Relaxed crystal structures

LuAgSe2 (I41md), relaxed in r2SCAN+rVV10:
{"group": "I4_1md", "cell": {"a": 5.573, "c": 11.963}, "sites": [["Lu", "4a", 0, 0, 0], ["Ag", "4a", 0, 0, 0.524], ["Se", "4a", 0, 0, 0.2323], ["Se", "4a", 0, 0, 0.7656]]}

LaLuN2 (R-3m), relaxed in r2SCAN+rVV10:
{"group": "R-3m", "cell": {"a": 3.524, "c": 17.489}, "sites": [["La", "3a", 0, 0, 0], ["Lu", "3b", 0, 0, 0.5], ["N", "6c", 0, 0, 0.2424]]}
